Relaxed structures from a DFT study of these cases:
- a regular Si-Si bond with added H near the interface of SiO2 on Si(001) (model 2)
- a regular Si-Si bond near the interface of SiO2 on Si(001) (model 2)

They can include metastable forms and reference structures, such as a clean host or a free molecule. Learned potentials proposed many of the starting structures, and made any amorphous part.

A periodic cell (H7O84Si167, net moment 1 μB), relaxed in r2SCAN:
258
Lattice="12.1738 0 0 0 12.1738 0 0.0833 -0.0539 29.9199" pbc="T T T"
H 12.135 8.177 0.053
Si 9.078 6.948 0.199
Si 7.032 10.745 0.535
Si 4.115 5.245 0.663
O 7.861 7.933 0.653
Si 0.941 0.404 0.81
O 8.615 5.574 0.92
H 3.533 1.228 1.113
Si 10.071 3.006 1.084
O 3.869 6.797 1.05
Si 11.174 7.752 1.085
O 2.051 11.418 1.136
Si 4.917 1.759 1.214
Si 0.034 4.093 1.214
Si 10.916 11.64 1.251
Si 7.324 8.838 1.932
O 2.995 9.097 1.879
Si 6.154 0.052 2.205
Si 8.743 4.588 2.223
Si 1.142 2.33 2.292
Si 4.743 3.756 2.366
Si 3.548 7.647 2.408
Si 2.521 10.561 2.448
Si 9.93 1.147 2.476
Si 12.062 6.064 2.458
Si 11.001 9.652 2.458
Si 6.748 4.269 3.526
Si 5.597 7.995 3.498
Si 7.938 0.658 3.627
Si 9.04 9.183 3.613
Si 4.362 11.493 3.607
Si 2.964 3.001 3.675
Si 1.804 6.673 3.698
Si 10.281 5.452 3.815
Si 0.644 10.218 3.822
Si 11.656 1.807 3.87
Si 6.139 6.122 4.888
Si 3.689 1.159 4.968
Si 7.318 2.473 4.982
Si 2.4 4.835 5.045
Si 9.647 7.343 5.038
Si 4.948 9.709 5.007
Si 8.498 10.989 5.008
Si 0.059 12.101 5.125
Si 10.981 3.649 5.154
Si 1.23 8.426 5.163
Si 5.499 1.824 6.343
Si 4.302 5.473 6.3
Si 1.909 0.557 6.411
Si 9.119 3.026 6.422
Si 7.865 6.697 6.399
Si 11.509 7.881 6.428
Si 3.114 9.088 6.396
Si 6.712 10.354 6.397
Si 10.34 11.535 6.394
Si 0.627 4.267 6.48
Si 6.105 0.006 7.733
Si 4.898 3.654 7.708
Si 3.69 7.264 7.736
Si 9.746 1.185 7.759
Si 1.27 2.396 7.761
Si 8.51 4.866 7.76
Si 12.15 6.083 7.816
Si 7.286 8.525 7.761
Si 10.939 9.723 7.771
Si 2.499 10.914 7.768
Si 7.927 0.571 9.112
Si 11.602 1.776 9.099
Si 3.088 3.034 9.108
Si 6.7 4.241 9.124
Si 1.846 6.707 9.114
Si 5.474 7.905 9.125
Si 9.112 9.114 9.121
Si 0.627 10.33 9.093
Si 4.308 11.563 9.122
Si 10.324 5.456 9.153
Si 3.688 1.202 10.489
Si 7.305 2.381 10.466
Si 10.971 3.592 10.451
Si 2.471 4.87 10.452
Si 6.11 6.091 10.474
Si 9.721 7.311 10.491
Si 1.222 8.534 10.482
Si 4.881 9.739 10.488
Si 8.526 10.931 10.498
Si 0.037 12.134 10.488
Si 9.151 2.939 11.798
Si 0.629 4.251 11.773
Si 4.296 5.481 11.825
Si 11.547 7.935 11.834
Si 3.033 9.188 11.84
Si 10.381 11.507 11.846
Si 1.868 0.573 11.859
Si 5.506 1.777 11.873
Si 7.911 6.711 11.865
Si 6.704 10.319 11.863
Si 1.261 2.446 13.133
Si 8.55 4.802 13.073
Si 12.144 6.07 13.106
Si 3.678 7.35 13.121
Si 9.736 1.122 13.21
Si 4.942 3.654 13.187
Si 7.363 8.555 13.274
Si 10.99 9.732 13.286
Si 2.438 10.953 13.325
Si 6.041 12.093 13.263
Si 10.321 5.398 14.448
Si 1.798 6.768 14.372
Si 11.613 1.808 14.461
Si 3.098 3.046 14.487
Si 6.869 4.067 14.503
Si 5.449 8.035 14.519
Si 7.909 0.404 14.58
Si 9.191 9.147 14.7
Si 0.6 10.373 14.729
Si 4.254 11.52 14.75
Si 2.42 4.952 15.654
O 6.709 5.177 15.708
Si 10.939 3.586 15.812
Si 9.76 7.175 15.845
Si 7.412 2.268 15.856
Si 12.159 0.141 16.005
Si 3.648 1.293 15.951
Si 1.25 8.437 15.954
Si 5.875 6.494 16.164
Si 4.852 9.632 16.15
Si 8.537 10.93 16.169
H 8.62 6.786 16.73
Si 0.577 4.46 16.974
Si 3.839 6.059 17.146
Si 11.705 7.354 17.129
Si 10.127 0.247 17.249
Si 5.527 1.989 17.197
Si 9.334 2.553 17.197
Si 1.792 0.89 17.34
Si 3.175 8.337 17.342
Si 6.763 9.98 17.546
O 0.071 5.891 17.637
O 5.261 3.406 17.96
H 2.181 11.931 18.22
O 5.912 0.91 18.349
Si 1.447 2.96 18.521
O 11.383 8.13 18.514
O 9.111 3.32 18.658
Si 4.206 4.385 18.712
O 2.95 8.676 18.939
Si 6.011 11.625 19.032
O 2.886 3.51 19.092
O 9.888 10.155 19.199
O 8.851 7.828 19.388
Si 7.302 8.399 19.356
Si 10.497 11.64 19.409
O 6.27 7.136 19.513
Si 10.256 8.631 19.535
O 4.542 11.293 19.647
O 0.435 2.881 19.786
O 12.067 11.651 19.864
O 4.899 4.918 20.072
Si 8.889 3.196 20.263
O 7.071 11.698 20.262
Si 2.929 8.356 20.531
O 7.876 1.975 20.555
Si 5.377 6.356 20.637
H 7.12 9.206 20.583
O 9.656 0.084 20.652
O 2.335 -0.001 20.808
O 4.051 7.249 20.943
Si 8.124 0.457 21.044
O 10.299 2.887 20.99
O 8.227 4.5 20.969
O 1.436 7.917 20.964
O 10.96 8.627 20.98
Si 3.667 11.252 21.002
Si 11.884 2.721 21.212
Si 0.757 12.073 21.183
O 3.264 9.722 21.315
Si 12.185 7.886 21.732
O 0.16 1.276 21.781
O 11.727 6.34 21.792
O 6.289 5.992 21.936
O 4.576 11.757 22.23
O 0.147 3.82 22.296
Si 7.329 4.79 22.304
O 0.658 10.937 22.3
H 7.952 0.303 22.491
O 6.58 3.418 22.759
Si 12.023 5.259 22.943
O 0.089 8.598 23.196
O 8.249 5.23 23.571
Si 12.217 10.178 23.569
O 1.162 5.773 23.712
Si 4.596 0.022 23.779
O 4.949 1.591 23.784
O 10.711 10.74 23.788
O 10.822 5.281 24.006
Si 6.114 2.645 24.107
O 3.134 11.903 24.41
Si 9.426 4.785 24.601
O 5.706 11.408 24.634
O 9.541 3.171 24.714
O 7.331 1.839 24.829
O 8.204 10.645 24.766
O 6.319 8.885 24.95
O 0.963 10.465 24.878
O 3.247 5.209 25.014
O 5.612 6.359 24.96
Si 9.726 11.092 25.022
O 5.514 3.751 25.108
O 9.672 0.535 25.228
Si 1.662 5.395 25.185
Si 6.726 10.397 25.348
Si 8.836 1.91 25.436
Si 4.753 5.102 25.508
Si 2.387 10.963 25.485
O 0.984 3.969 25.604
Si 6.055 7.608 25.884
O 3.322 9.7 25.874
O 9.207 5.457 26.061
O 1.29 6.615 26.19
O 10.304 10.173 26.22
O 2.924 2.445 26.556
O 7.393 7.254 26.719
O 0.46 1.549 26.81
Si 1.388 2.902 26.763
O 4.868 7.911 26.94
O 2.153 11.742 26.88
O 8.777 2.232 27.017
O 6.677 10.537 26.98
O 4.732 5.168 27.125
H 3.635 2.649 27.174
Si 8.287 6.026 27.265
Si 3.736 8.998 27.284
O 12.021 8.496 27.488
Si 1.098 7.427 27.581
Si 11.13 9.867 27.564
Si 0.907 0.223 27.665
O 7.312 4.818 27.753
O 12.006 11.205 27.845
O 2.429 8.297 27.924
O 5.441 2.92 28.076
O 1.15 3.686 28.141
Si 5.779 4.512 28.152
O 5.512 0.296 28.26
O 4.417 10.062 28.314
Si 5.836 10.868 28.354
O 9.286 0.148 28.487
Si 8.883 1.718 28.529
O 9.166 6.588 28.512
O 0.928 6.274 28.726
O 10.007 9.779 28.756
Si 5.871 1.676 29.038
O 1.279 0.737 29.16
O 7.465 1.821 29.294
Si 1.32 4.783 29.293
O 9.889 2.641 29.394
O 5.505 5.123 29.614
Si 9.396 11.089 29.576
O 2.893 4.716 29.743

A periodic cell (H7O84Si167, charge -1), relaxed in r2SCAN:
258
Lattice="12.1738 0 0 0 12.1738 0 0.0833 -0.0539 29.9199" pbc="T T T"
H 12.123 8.187 0.051
Si 9.07 6.949 0.193
Si 7.038 10.752 0.542
O 7.855 7.936 0.646
Si 4.111 5.246 0.666
Si 0.939 0.417 0.823
O 8.605 5.576 0.914
O 3.862 6.798 1.049
H 3.53 1.233 1.105
Si 10.063 3.011 1.085
Si 11.165 7.757 1.083
O 2.047 11.425 1.135
Si 4.916 1.76 1.216
Si 0.027 4.095 1.218
Si 10.914 11.649 1.258
Si 7.322 8.841 1.931
O 2.986 9.101 1.874
Si 6.148 0.055 2.213
Si 8.735 4.594 2.223
Si 1.135 2.337 2.304
Si 4.739 3.758 2.368
Si 3.541 7.652 2.407
Si 2.514 10.565 2.448
Si 9.92 1.154 2.478
Si 12.056 6.07 2.456
Si 10.993 9.657 2.459
Si 6.741 4.275 3.529
Si 5.59 8.003 3.496
Si 7.93 0.665 3.634
Si 9.033 9.189 3.615
Si 4.352 11.497 3.612
Si 2.96 3.006 3.682
Si 1.797 6.678 3.698
Si 10.273 5.461 3.813
Si 0.637 10.224 3.822
Si 11.645 1.814 3.876
Si 6.13 6.13 4.889
Si 3.677 1.163 4.977
Si 7.308 2.481 4.988
Si 2.391 4.841 5.049
Si 9.639 7.351 5.039
Si 4.94 9.714 5.011
Si 8.491 10.994 5.013
Si 0.048 12.106 5.127
Si 10.968 3.659 5.155
Si 1.222 8.431 5.163
Si 4.292 5.485 6.302
Si 1.893 0.562 6.419
Si 5.488 1.832 6.35
Si 9.11 3.037 6.426
Si 7.857 6.705 6.399
Si 11.5 7.888 6.428
Si 3.103 9.093 6.399
Si 6.705 10.361 6.402
Si 10.333 11.541 6.402
Si 0.614 4.271 6.483
Si 6.098 0.013 7.738
Si 4.882 3.666 7.71
Si 3.678 7.272 7.744
Si 9.737 1.197 7.763
Si 1.246 2.4 7.77
Si 8.499 4.876 7.764
Si 12.139 6.09 7.815
Si 7.279 8.53 7.765
Si 10.934 9.728 7.777
Si 2.483 10.915 7.774
Si 7.922 0.583 9.116
Si 11.58 1.782 9.124
Si 3.066 3.049 9.105
Si 6.685 4.253 9.124
Si 1.827 6.719 9.119
Si 5.466 7.913 9.128
Si 9.107 9.117 9.124
Si 0.616 10.331 9.111
Si 4.295 11.567 9.118
Si 10.316 5.463 9.156
Si 3.667 1.212 10.47
Si 7.29 2.395 10.466
Si 10.946 3.607 10.474
Si 2.433 4.878 10.455
Si 6.092 6.097 10.481
Si 9.724 7.317 10.495
Si 1.212 8.536 10.507
Si 4.874 9.748 10.49
Si 8.533 10.941 10.494
Si 12.193 12.133 10.508
Si 9.117 2.966 11.821
Si 0.596 4.277 11.805
Si 4.256 5.494 11.816
Si 6.707 10.348 11.845
Si 1.863 0.585 11.852
Si 5.478 1.787 11.853
Si 7.908 6.724 11.855
Si 11.536 7.932 11.868
Si 3.036 9.193 11.852
Si 10.372 11.481 11.88
Si 1.247 2.453 13.128
Si 8.5 4.828 13.11
Si 3.623 7.336 13.139
Si 9.72 1.127 13.198
Si 4.882 3.65 13.156
Si 12.119 6.084 13.175
Si 7.359 8.582 13.239
Si 6.035 12.117 13.244
Si 2.424 10.967 13.313
Si 11.004 9.712 13.352
Si 11.602 1.793 14.44
Si 3.066 3.059 14.503
Si 6.712 4.255 14.507
Si 10.258 5.435 14.506
Si 1.745 6.847 14.455
Si 5.469 7.965 14.469
Si 7.878 0.491 14.572
Si 9.161 9.12 14.743
Si 4.261 11.507 14.718
Si 0.67 10.298 14.764
Si 2.492 5.02 15.663
Si 7.398 2.418 15.811
Si 10.945 3.57 15.793
Si 6.232 6.186 15.77
Si 3.673 1.286 15.947
Si 9.298 7.066 15.948
Si 12.185 0.11 15.952
Si 1.014 8.361 16.108
Si 4.821 9.572 16.085
Si 8.5 10.957 16.139
O 7.72 6.646 16.396
Si 0.596 4.465 16.937
Si 4.144 6.08 17.006
Si 10.142 0.219 17.184
Si 5.573 2.015 17.176
Si 9.328 2.494 17.178
Si 3.136 8.278 17.234
Si 1.804 0.875 17.319
Si 6.698 10.009 17.486
O 12.102 5.809 17.634
Si 10.582 6.388 17.809
O 5.333 3.409 17.982
H 9.73 5.254 18.239
H 2.192 11.914 18.198
O 6.053 0.96 18.318
Si 1.483 2.967 18.465
Si 4.258 4.43 18.639
O 9.001 3.071 18.7
O 3.032 8.579 18.87
O 10.419 9.999 18.9
O 2.919 3.57 18.984
Si 6.022 11.662 18.969
O 10.712 7.393 19.063
Si 10.66 11.559 19.285
O 6.308 7.115 19.494
Si 6.993 8.612 19.465
O 4.546 11.453 19.615
O 0.516 2.914 19.772
Si 10.127 8.684 19.782
O 12.183 11.789 19.839
O 8.534 8.534 20.016
O 4.87 4.94 20.052
O 7.111 11.615 20.177
Si 8.894 3.05 20.313
Si 2.963 8.369 20.467
H 6.216 9.328 20.501
O 9.704 11.956 20.545
Si 5.383 6.362 20.614
O 8.005 1.797 20.797
O 2.401 0.095 20.873
O 1.455 7.978 20.931
Si 8.223 0.217 21.039
O 10.361 2.864 20.951
O 8.207 4.378 20.957
O 4.079 7.279 20.961
Si 3.707 11.305 20.979
O 11.009 8.857 21.126
Si 0.817 -0.007 21.198
Si 11.945 2.78 21.184
O 3.281 9.771 21.2
O 0.23 1.365 21.819
O 11.713 6.477 21.831
Si 0.062 8.003 21.758
O 6.311 5.974 21.901
O 0.152 3.936 22.23
O 4.631 11.711 22.241
Si 7.319 4.753 22.273
O 0.679 11.027 22.313
H 8.079 12.065 22.459
O 6.527 3.417 22.75
Si 12.015 5.346 22.926
O 0.231 8.672 23.239
O 8.246 5.189 23.541
Si 0.085 10.251 23.58
O 1.153 5.818 23.725
Si 4.627 0.004 23.779
O 4.954 1.577 23.791
O 10.729 10.752 23.791
O 10.813 5.308 23.991
Si 6.107 2.643 24.104
O 3.168 11.903 24.42
Si 9.425 4.784 24.581
O 9.571 3.172 24.718
O 5.737 11.412 24.658
O 7.346 1.855 24.808
O 8.228 10.62 24.79
O 0.96 10.569 24.915
O 3.242 5.203 25.007
O 5.606 6.353 24.96
O 6.321 8.882 24.955
Si 9.745 11.095 25.026
O 5.51 3.741 25.119
O 9.673 0.537 25.228
Si 1.658 5.407 25.185
Si 8.845 1.917 25.428
Si 6.745 10.386 25.363
Si 4.746 5.094 25.506
Si 2.404 11.002 25.512
O 0.97 3.982 25.596
Si 6.046 7.603 25.883
O 3.304 9.713 25.898
O 9.186 5.458 26.041
O 1.307 6.615 26.211
O 10.333 10.189 26.227
O 2.923 2.489 26.536
O 7.379 7.249 26.725
O 0.465 1.559 26.815
Si 1.382 2.92 26.756
O 4.856 7.911 26.933
O 2.195 11.788 26.909
O 8.774 2.234 27.011
O 6.692 10.523 26.995
O 4.725 5.168 27.124
H 3.624 2.632 27.181
Si 8.279 6.02 27.258
Si 3.735 9.002 27.297
O 12.034 8.502 27.495
Si 1.106 7.43 27.598
Si 11.151 9.879 27.573
Si 0.924 0.243 27.679
O 7.305 4.811 27.751
O 12.041 11.208 27.856
O 2.436 8.298 27.95
O 5.432 2.917 28.078
O 1.142 3.702 28.135
Si 5.771 4.51 28.15
O 5.519 0.294 28.259
O 4.428 10.057 28.326
Si 5.847 10.866 28.365
O 9.293 0.156 28.485
Si 8.884 1.724 28.525
O 9.16 6.582 28.504
O 0.926 6.28 28.743
O 10.023 9.793 28.759
Si 5.871 1.675 29.039
O 1.276 0.765 29.175
O 7.465 1.825 29.288
Si 1.316 4.785 29.3
O 9.885 2.652 29.39
O 5.498 5.124 29.611
Si 9.403 11.1 29.579
O 2.89 4.713 29.744

A periodic cell (H7O84Si167, charge +1), relaxed in r2SCAN:
258
Lattice="12.1738 0 0 0 12.1738 0 0.0833 -0.0539 29.9199" pbc="T T T"
H 12.145 8.178 0.055
Si 9.08 6.952 0.197
Si 7.034 10.749 0.533
Si 4.118 5.248 0.662
O 7.865 7.938 0.652
Si 0.944 0.406 0.809
O 8.616 5.581 0.925
H 3.535 1.23 1.118
Si 10.073 3.008 1.08
O 3.874 6.8 1.051
Si 11.177 7.755 1.082
O 2.054 11.421 1.138
Si 4.92 1.761 1.212
Si 0.035 4.095 1.21
Si 10.918 11.643 1.249
Si 7.327 8.842 1.929
O 2.997 9.099 1.882
Si 6.158 0.055 2.203
Si 8.745 4.589 2.221
Si 1.143 2.333 2.289
Si 4.746 3.758 2.365
Si 3.551 7.648 2.407
Si 2.524 10.563 2.447
Si 9.933 1.149 2.474
Si 12.063 6.065 2.455
Si 11.005 9.654 2.455
Si 6.75 4.268 3.525
Si 5.601 7.996 3.495
Si 7.941 0.658 3.626
Si 9.044 9.183 3.611
Si 4.367 11.494 3.604
Si 2.967 3.001 3.671
Si 1.806 6.671 3.694
Si 10.284 5.451 3.814
Si 0.647 10.218 3.82
Si 11.659 1.807 3.868
Si 6.143 6.121 4.885
Si 3.691 1.159 4.965
Si 7.321 2.473 4.98
Si 2.402 4.834 5.041
Si 9.651 7.343 5.035
Si 4.951 9.709 5.003
Si 8.503 10.988 5.006
Si 0.062 12.101 5.123
Si 10.983 3.648 5.152
Si 1.233 8.424 5.159
Si 5.501 1.822 6.339
Si 4.305 5.471 6.295
Si 1.912 0.556 6.409
Si 9.122 3.024 6.42
Si 7.868 6.695 6.395
Si 11.513 7.879 6.425
Si 3.117 9.085 6.39
Si 6.716 10.352 6.393
Si 10.345 11.533 6.393
Si 0.63 4.265 6.477
Si 6.108 0.003 7.728
Si 4.899 3.652 7.703
Si 3.693 7.261 7.731
Si 9.75 1.182 7.757
Si 1.271 2.394 7.758
Si 8.513 4.865 7.757
Si 12.154 6.081 7.812
Si 7.29 8.523 7.756
Si 10.945 9.72 7.77
Si 2.501 10.909 7.762
Si 7.93 0.567 9.107
Si 11.605 1.773 9.098
Si 3.091 3.03 9.104
Si 6.702 4.236 9.118
Si 10.328 5.452 9.149
Si 1.851 6.704 9.109
Si 5.477 7.902 9.119
Si 9.115 9.111 9.117
Si 0.632 10.329 9.093
Si 4.31 11.557 9.114
Si 10.973 3.59 10.45
Si 2.47 4.866 10.449
Si 3.686 1.192 10.478
Si 7.311 2.377 10.459
Si 6.112 6.087 10.467
Si 9.727 7.308 10.484
Si 1.225 8.527 10.48
Si 4.888 9.735 10.483
Si 8.531 10.929 10.492
Si 0.04 12.132 10.489
Si 9.154 2.934 11.797
Si 0.631 4.247 11.775
Si 4.302 5.47 11.821
Si 11.549 7.934 11.832
Si 3.035 9.197 11.835
Si 10.382 11.506 11.842
Si 1.873 0.571 11.859
Si 5.509 1.755 11.853
Si 7.917 6.696 11.855
Si 6.709 10.319 11.858
Si 1.262 2.443 13.134
Si 8.557 4.798 13.076
Si 12.134 6.066 13.104
Si 3.648 7.337 13.111
Si 9.741 1.119 13.208
Si 4.945 3.625 13.164
Si 7.394 8.548 13.255
Si 10.987 9.73 13.281
Si 2.435 10.952 13.33
Si 6.049 12.089 13.263
Si 1.778 6.781 14.381
Si 11.616 1.803 14.463
Si 3.108 3.033 14.486
Si 6.868 4.032 14.473
Si 10.32 5.398 14.458
Si 5.438 8.119 14.477
Si 7.915 0.409 14.58
Si 9.197 9.149 14.711
Si 0.589 10.38 14.726
Si 4.255 11.525 14.747
Si 2.4 4.947 15.633
O 6.583 5.184 15.664
Si 10.945 3.583 15.811
Si 7.426 2.269 15.866
Si 5.515 6.344 15.885
Si 9.737 7.169 15.856
Si 12.153 0.14 16.012
Si 3.648 1.286 15.963
Si 1.21 8.447 15.961
Si 4.839 9.646 16.177
Si 8.537 10.936 16.172
H 8.583 6.772 16.72
Si 0.577 4.448 16.996
Si 11.679 7.344 17.149
Si 5.536 1.98 17.195
Si 9.347 2.553 17.213
Si 3.73 6.071 17.239
Si 10.127 0.244 17.265
Si 1.789 0.873 17.347
Si 3.127 8.38 17.353
O 0.079 5.886 17.639
Si 6.768 9.987 17.557
O 5.265 3.414 17.938
H 2.183 11.913 18.224
O 5.92 0.912 18.355
Si 1.445 2.934 18.538
O 11.367 8.109 18.536
O 9.116 3.325 18.664
Si 4.21 4.343 18.734
O 2.931 8.705 18.947
Si 6.01 11.629 19.049
O 2.894 3.474 19.101
O 9.888 10.152 19.2
O 8.839 7.834 19.415
Si 7.29 8.391 19.366
Si 10.496 11.635 19.427
O 6.26 7.115 19.463
Si 10.25 8.631 19.56
O 4.538 11.298 19.648
O 0.431 2.872 19.794
O 12.067 11.651 19.871
O 4.9 4.912 20.07
Si 8.889 3.193 20.272
O 7.075 11.69 20.267
O 7.876 1.969 20.548
Si 2.926 8.368 20.544
Si 5.383 6.357 20.623
H 7.065 9.187 20.591
O 9.653 0.076 20.667
O 2.333 -0.005 20.807
O 4.054 7.25 20.91
O 10.298 2.873 20.993
O 8.229 4.499 20.969
O 1.437 7.927 20.972
O 10.96 8.634 20.998
Si 3.67 11.259 21.014
Si 8.123 0.456 21.058
Si 11.882 2.714 21.227
Si 0.758 12.067 21.194
O 3.281 9.725 21.327
Si 12.187 7.888 21.75
O 0.161 1.271 21.791
O 11.734 6.341 21.79
O 6.304 6.008 21.913
O 4.583 11.773 22.229
O 0.145 3.822 22.297
Si 7.333 4.798 22.306
O 0.663 10.924 22.302
H 7.942 0.309 22.502
O 6.569 3.433 22.754
Si 12.025 5.263 22.947
O 0.092 8.597 23.212
O 8.252 5.239 23.568
Si 12.219 10.179 23.582
O 1.166 5.775 23.71
Si 4.599 0.032 23.785
O 4.949 1.601 23.784
O 10.714 10.744 23.788
O 10.821 5.289 24.004
Si 6.114 2.656 24.108
O 3.136 11.905 24.407
Si 9.427 4.792 24.604
O 5.713 11.416 24.631
O 9.544 3.178 24.711
O 7.336 1.849 24.816
O 8.207 10.649 24.766
O 6.32 8.892 24.947
O 0.967 10.472 24.884
O 3.25 5.212 25.012
O 5.613 6.366 24.958
Si 9.729 11.098 25.025
O 5.519 3.761 25.111
O 9.674 0.542 25.222
Si 1.665 5.399 25.187
Si 6.729 10.402 25.349
Si 8.838 1.917 25.433
Si 4.754 5.11 25.511
Si 2.393 10.969 25.491
O 0.983 3.974 25.601
Si 6.057 7.614 25.884
O 3.328 9.706 25.876
O 9.208 5.463 26.061
O 1.292 6.62 26.187
O 10.309 10.181 26.221
O 2.925 2.448 26.542
O 7.396 7.26 26.716
O 0.461 1.552 26.81
Si 1.391 2.905 26.758
O 4.872 7.916 26.94
O 2.159 11.75 26.882
O 8.774 2.234 27.014
O 6.678 10.543 26.98
O 4.732 5.175 27.127
H 3.637 2.646 27.16
Si 8.288 6.032 27.266
Si 3.739 9.001 27.286
O 12.023 8.499 27.487
Si 1.1 7.43 27.58
Si 11.134 9.871 27.565
Si 0.909 0.228 27.666
O 7.313 4.823 27.753
O 12.012 11.207 27.848
O 2.431 8.299 27.925
O 5.442 2.924 28.073
O 1.161 3.688 28.138
Si 5.781 4.516 28.151
O 5.51 0.3 28.26
O 4.418 10.064 28.318
Si 5.835 10.873 28.354
O 9.287 0.15 28.485
Si 8.883 1.72 28.526
O 9.168 6.591 28.512
O 0.93 6.276 28.724
O 10.011 9.782 28.757
Si 5.872 1.68 29.034
O 1.281 0.742 29.161
O 7.466 1.823 29.293
Si 1.325 4.786 29.288
O 9.89 2.643 29.391
O 5.509 5.124 29.616
Si 9.399 11.092 29.574
O 2.894 4.719 29.748
